Relaxed crystal structures

TaNb2Ga (P42/mmc), relaxed in r2SCAN:
{"group": "P4_2/mmc", "cell": {"a": 5.113, "c": 5.262}, "sites": [["Ta", "2e", 0, 0, 0.25], ["Nb", "4k", 0.2427, 0.5, 0.5], ["Ga", "2c", 0, 0.5, 0]]}

TaNb2Ga (P42/mmc), relaxed in PBEsol:
{"group": "P4_2/mmc", "cell": {"a": 5.083, "c": 5.207}, "sites": [["Ta", "2e", 0, 0, 0.25], ["Nb", "4k", 0.2439, 0.5, 0.5], ["Ga", "2c", 0, 0.5, 0]]}

TiTaNb2 (Fm-3m), relaxed in r2SCAN:
{"group": "Fm-3m", "cell": {"a": 6.585}, "sites": [["Ta", "4a", 0, 0, 0], ["Ti", "4b", 0.5, 0.5, 0.5], ["Nb", "8c", 0.25, 0.25, 0.25]]}

TaNb2Sn (Ama2), relaxed in r2SCAN:
{"group": "Ama2", "cell": {"a": 5.242, "b": 7.546, "c": 7.53}, "sites": [["Ta", "4b", 0.25, 0.8789, 0.623], ["Nb", "4b", 0.25, 0.1231, 0.3768], ["Nb", "4a", 0, 0, -0.002], ["Sn", "4b", 0.25, 0.2514, 0.7494]]}

TaNb2In (P42/mmc), relaxed in r2SCAN:
{"group": "P4_2/mmc", "cell": {"a": 5.256, "c": 5.406}, "sites": [["Ta", "2e", 0, 0, 0.25], ["Nb", "4k", 0.2417, 0.5, 0.5], ["In", "2c", 0, 0.5, 0]]}

ZrTa2Nb5 (I4/mmm), relaxed in PBEsol:
{"group": "I4/mmm", "cell": {"a": 6.606, "c": 6.595}, "sites": [["Zr", "2a", 0, 0, 0], ["Nb", "2b", 0, 0, 0.5], ["Ta", "4c", 0, 0.5, 0], ["Nb", "8f", 0.25, 0.25, 0.25]]}

TiTa2Nb3Sn2 (C2), relaxed in r2SCAN:
{"group": "C2", "cell": {"a": 7.593, "b": 7.415, "c": 5.257, "beta": 89.36}, "sites": [["Ta", "4c", 0.8809, 0.625, 0.2405], ["Nb", "4c", 0.1214, 0.3682, 0.248], ["Nb", "2a", 0, -0.0067, 0], ["Ti", "2b", 0, -0.004, 0.5], ["Sn", "4c", 0.2516, 0.7464, 0.2555]]}

TaNb2Sn (P4/mmm), relaxed in r2SCAN:
{"group": "P4/mmm", "cell": {"a": 3.499, "c": 6.136}, "sites": [["Ta", "1a", 0, 0, 0], ["Nb", "2h", 0.5, 0.5, 0.2418], ["Sn", "1b", 0, 0, 0.5]]}

TaNb2Sn (P-4m2), relaxed in r2SCAN:
{"group": "P-4m2", "cell": {"a": 5.327, "c": 10.494}, "sites": [["Ta", "4k", 0.2534, 0.5, 0.1235], ["Nb", "4k", 0.2559, 0.5, 0.6263], ["Nb", "1a", 0, 0, 0], ["Nb", "2e", 0, 0, 0.2503], ["Nb", "1d", 0, 0, 0.5], ["Sn", "2g", 0, 0.5, 0.8746], ["Sn", "2g", 0, 0.5, 0.3752]]}
